Relaxed structures: Pnma GdAlO3(100) on Pca21 HfO2(110)

1 cell of GdAlO3(100) on 1 of HfO2(110), with [001] along [001]; the film is strained by −2.2% and −3.4% in the plane and +2.5% along its normal. The learned potential PET-MAD placed the film on the substrate, for up to three pairs of terminations. DFT then relaxed up to 6 Å on each side of the interface, with the rest of the substrate held and the rest of the film rigid, and the same atoms of each slab alone.

The interface (14 Al, 14 Gd, 20 Hf and 82 O atoms), relaxed in r2SCAN+rVV10:
130
Lattice="5.0371 0 0 0 7.2403 0 0 0 50.4" pbc="T T F"
O 1.214 3.314 7.025
O 3.401 0.472 7.058
O 3.82 3.242 7.201
Hf 4.978 1.577 7.503
Hf 0.032 4.904 7.469
O 0.848 6.813 7.549
O 3.265 5.319 8.36
Hf 2.527 3.36 8.779
Hf 2.541 7.155 8.801
O 1.272 1.675 9.127
O 3.815 1.631 9.236
O 0.751 4.509 9.229
O 3.223 3.944 10.65
O 1.259 6.786 10.602
O 3.778 6.698 10.743
Hf 0.021 1.244 10.915
Hf 5.015 5.037 11.062
O 0.703 3.073 11.511
O 3.213 1.577 11.955
Hf 2.522 6.875 12.461
Hf 2.522 3.377 12.589
O 1.261 5.201 12.735
O 0.694 0.687 12.81
O 3.779 5.086 12.845
O 3.213 0.195 14.286
O 1.261 3.036 14.25
O 3.779 2.921 14.361
Hf 0.003 4.745 14.506
Hf 0.003 1.247 14.634
O 0.694 6.545 15.14
O 3.213 5.05 15.572
Hf 2.522 3.107 16.079
Hf 2.522 6.85 16.206
O 1.261 1.434 16.352
O 0.694 4.16 16.427
O 3.779 1.319 16.462
O 3.213 3.668 17.903
O 1.261 6.509 17.868
O 3.779 6.394 17.978
Hf 0.003 0.978 18.123
Hf 0.003 4.721 18.251
O 0.694 2.779 18.741
O 3.238 1.287 19.204
Hf 2.512 6.563 19.662
Hf 2.508 3.092 19.815
O 1.25 4.923 19.959
O 0.755 0.426 20.058
O 3.777 4.768 20.119
O 1.226 2.844 21.498
O 3.339 7.012 21.455
O 3.728 2.661 21.579
Hf 5.019 1.008 21.879
Hf 5.001 4.447 21.853
O 0.724 6.202 22.441
O 3.323 4.748 23.195
Hf 2.469 2.75 23.301
Hf 2.548 6.713 23.288
O 1.331 1.105 23.371
O 3.825 1.066 23.6
O 0.651 3.771 23.859
O 2.981 2.787 25.299
O 2.967 6.544 25.293
Gd 4.249 4.621 25.523
O 1.167 1.043 26.198
Gd 3.995 1.052 26.433
Al 1.573 2.837 26.429
O 1.716 4.686 26.358
Al 1.593 6.519 26.49
O 4.983 3.139 27.262
O 4.99 6.2 27.275
O 2.493 2.596 27.948
O 2.509 6.758 27.975
Gd 1.419 4.667 28.684
O 4.401 1.057 28.825
Al 4.014 2.864 28.959
Al 4.024 6.485 28.967
O 3.668 4.673 29.105
Gd 1.566 1.059 29.348
O 0.461 3.141 30.108
O 0.466 6.207 30.11
O 2.988 2.57 30.588
O 2.994 6.78 30.594
Gd 4.099 4.675 31.42
O 1.105 1.056 31.614
Al 1.508 2.865 31.712
Al 1.507 6.485 31.712
O 1.911 4.676 31.81
Gd 3.954 1.055 32.004
O 0.047 3.195 32.856
O 0.048 6.154 32.858
O 2.566 2.534 33.272
O 2.567 6.816 33.272
Gd 1.435 4.675 34.124
O 4.429 1.055 34.319
Al 4.026 2.865 34.417
Al 4.027 6.485 34.416
O 3.623 4.675 34.515
Gd 1.581 1.055 34.709
O 0.451 3.196 35.561
O 0.448 6.154 35.563
O 2.968 2.534 35.977
O 2.968 6.816 35.976
Gd 4.099 4.675 36.829
O 1.105 1.056 37.024
Al 1.508 2.865 37.122
Al 1.507 6.485 37.121
O 1.911 4.676 37.22
Gd 3.954 1.055 37.414
O 0.003 3.179 38.215
O 0.003 6.171 38.217
O 2.537 2.555 38.703
O 2.537 6.795 38.703
Gd 1.443 4.675 39.466
O 4.434 1.055 39.721
Al 4.024 2.874 39.831
Al 4.024 6.476 39.831
O 3.617 4.675 39.951
Gd 1.631 1.055 40.16
O 0.516 3.153 40.853
O 0.514 6.195 40.855
O 2.993 2.565 41.443
O 2.992 6.784 41.444
Gd 4.074 4.677 42.303
Al 1.398 2.947 42.433
Al 1.397 6.403 42.434
O 1.348 1.055 42.589
O 1.924 4.675 42.734
Gd 4.103 1.057 42.867
O 4.919 2.992 43.444
O 4.919 6.36 43.446

The strained slab of Pnma GdAlO3(100) alone (14 Al, 14 Gd and 42 O atoms), relaxed in r2SCAN+rVV10:
70
Lattice="5.0371 0 0 0 7.2403 0 0 0 32" pbc="T T F"
O 3.142 2.76 6.917
O 3.142 6.603 6.917
Gd 4.029 4.681 7.47
O 1.144 1.061 7.653
O 1.616 4.681 7.724
Al 1.645 2.798 7.938
Al 1.645 6.564 7.938
Gd 3.997 1.061 8.084
O 0.062 3.141 8.961
O 0.062 6.222 8.962
O 2.541 2.615 9.508
O 2.541 6.748 9.508
Gd 1.405 4.681 10.238
O 4.403 1.061 10.471
Al 4.044 2.866 10.571
O 3.676 4.681 10.647
Al 4.043 6.497 10.571
Gd 1.585 1.061 10.916
O 0.48 3.163 11.712
O 0.479 6.199 11.713
O 3.001 2.58 12.172
O 3 6.783 12.171
Gd 4.114 4.681 13.004
O 1.121 1.061 13.199
Al 1.524 2.871 13.297
Al 1.523 6.491 13.296
O 1.926 4.681 13.395
Gd 3.969 1.06 13.589
O 0.063 3.201 14.44
O 0.064 6.16 14.443
O 2.582 2.54 14.856
O 2.582 6.822 14.856
Gd 1.451 4.681 15.709
O 4.444 1.061 15.904
Al 4.042 2.871 16.002
Al 4.042 6.491 16.001
O 3.639 4.681 16.099
Gd 1.596 1.061 16.294
O 0.466 3.201 17.145
O 0.464 6.16 17.148
O 2.983 2.54 17.562
O 2.983 6.822 17.56
Gd 4.114 4.681 18.414
O 1.121 1.061 18.608
Al 1.524 2.871 18.706
Al 1.523 6.491 18.706
O 1.926 4.681 18.804
Gd 3.969 1.06 18.998
O 0.018 3.185 19.8
O 0.019 6.177 19.802
O 2.553 2.561 20.288
O 2.552 6.801 20.287
Gd 1.459 4.681 21.051
O 4.45 1.061 21.305
Al 4.039 2.879 21.416
Al 4.04 6.482 21.416
O 3.633 4.681 21.536
Gd 1.646 1.061 21.745
O 0.532 3.159 22.438
O 0.53 6.201 22.44
O 3.008 2.571 23.028
O 3.008 6.79 23.029
Gd 4.09 4.683 23.888
Al 1.413 2.953 24.018
Al 1.413 6.409 24.019
O 1.364 1.061 24.174
O 1.939 4.681 24.319
Gd 4.118 1.062 24.451
O 4.935 2.998 25.029
O 4.934 6.366 25.031

The interface (14 Al, 14 Gd, 20 Hf and 82 O atoms), relaxed in r2SCAN+rVV10:
130
Lattice="5.0371 0 0 0 7.2403 0 0 0 50.4" pbc="T T F"
O 2.795 5.448 6.529
Hf 2.341 3.586 7.296
O 1.345 1.646 7.416
O 3.802 1.599 7.414
Hf 2.594 7.216 7.463
O 0.573 4.338 7.575
O 1.236 6.777 8.917
Hf 0.006 1.331 9.039
O 3.14 4.017 9.001
O 3.785 6.713 9.07
Hf 0.004 5.002 9.357
O 0.665 3.06 9.878
O 3.188 1.602 10.233
Hf 2.492 6.926 10.815
Hf 2.506 3.368 10.946
O 0.689 0.696 11.122
O 1.266 5.207 11.069
O 3.778 5.075 11.171
O 3.213 0.195 12.619
O 1.261 3.036 12.584
O 3.779 2.921 12.694
Hf 0.003 4.745 12.84
Hf 0.003 1.247 12.967
O 0.694 6.545 13.474
O 3.213 5.05 13.906
Hf 2.522 3.107 14.412
Hf 2.522 6.85 14.54
O 1.261 1.434 14.685
O 3.779 1.319 14.796
O 0.694 4.16 14.76
O 3.213 3.668 16.236
O 1.261 6.509 16.201
O 3.779 6.394 16.311
Hf 0.003 0.978 16.457
Hf 0.003 4.721 16.585
O 0.694 2.778 17.091
O 3.213 1.283 17.523
Hf 2.522 6.581 18.029
Hf 2.522 3.083 18.157
O 1.261 4.907 18.303
O 0.694 0.393 18.378
O 3.779 4.792 18.413
O 1.261 2.736 19.807
O 3.777 2.628 19.94
O 3.196 7.135 19.871
Hf 0.005 4.444 20.052
Hf 5.024 0.942 20.182
O 0.661 6.239 20.736
O 3.234 4.757 21.158
Hf 2.524 2.831 21.693
Hf 2.502 6.537 21.846
O 1.258 1.121 21.897
O 0.729 3.881 21.962
O 3.758 1.057 22.066
O 3.222 3.393 23.484
O 3.789 6.193 23.453
Hf 0.035 0.593 23.569
Hf 4.856 4.452 23.638
O 1.248 6.254 23.575
O 0.716 2.454 24.248
O 4.798 0.486 25.733
O 4.853 4.526 25.771
Gd 0.745 2.501 26.335
O 2.904 6.121 26.638
O 3.475 2.507 26.728
Al 3.384 0.618 26.857
Al 3.385 4.387 26.854
Gd 0.746 6.135 27.024
O 1.822 0.952 27.83
O 1.824 4.059 27.84
O 4.333 0.434 28.392
O 4.332 4.579 28.395
Gd 3.198 2.509 29.128
O 1.143 6.128 29.379
Al 0.785 0.696 29.472
Al 0.787 4.316 29.467
O 0.421 2.505 29.558
Gd 3.366 6.125 29.804
O 2.266 0.986 30.596
O 2.265 4.027 30.599
O 4.782 0.405 31.064
O 4.781 4.607 31.063
Gd 0.859 2.506 31.895
O 2.903 6.127 32.09
Al 3.305 0.696 32.188
Al 3.305 4.316 32.187
O 3.708 2.506 32.286
Gd 0.714 6.126 32.48
O 1.845 1.026 33.331
O 1.845 3.985 33.334
O 4.364 0.365 33.747
O 4.364 4.647 33.747
Gd 3.232 2.506 34.6
O 1.189 6.127 34.794
Al 0.786 0.696 34.892
Al 0.787 4.316 34.892
O 0.384 2.506 34.99
Gd 3.378 6.126 35.184
O 2.248 1.027 36.036
O 2.245 3.985 36.039
O 4.765 0.365 36.453
O 4.765 4.647 36.451
Gd 0.859 2.506 37.305
O 2.903 6.127 37.499
Al 3.305 0.696 37.597
Al 3.305 4.316 37.597
O 3.708 2.506 37.695
Gd 0.714 6.126 37.889
O 1.8 1.01 38.691
O 1.8 4.002 38.693
O 4.334 0.386 39.178
O 4.334 4.626 39.178
Gd 3.24 2.506 39.941
O 1.194 6.126 40.196
Al 0.784 0.705 40.307
Al 0.784 4.308 40.306
O 0.377 2.506 40.426
Gd 3.428 6.126 40.636
O 2.313 0.984 41.329
O 2.312 4.026 41.331
O 4.79 0.396 41.919
O 4.789 4.615 41.919
Gd 0.834 2.508 42.779
Al 3.195 0.778 42.909
Al 3.195 4.234 42.91
O 3.146 6.127 43.065
O 3.721 2.506 43.21
Gd 0.863 6.128 43.342
O 1.679 0.823 43.92
O 1.679 4.192 43.922
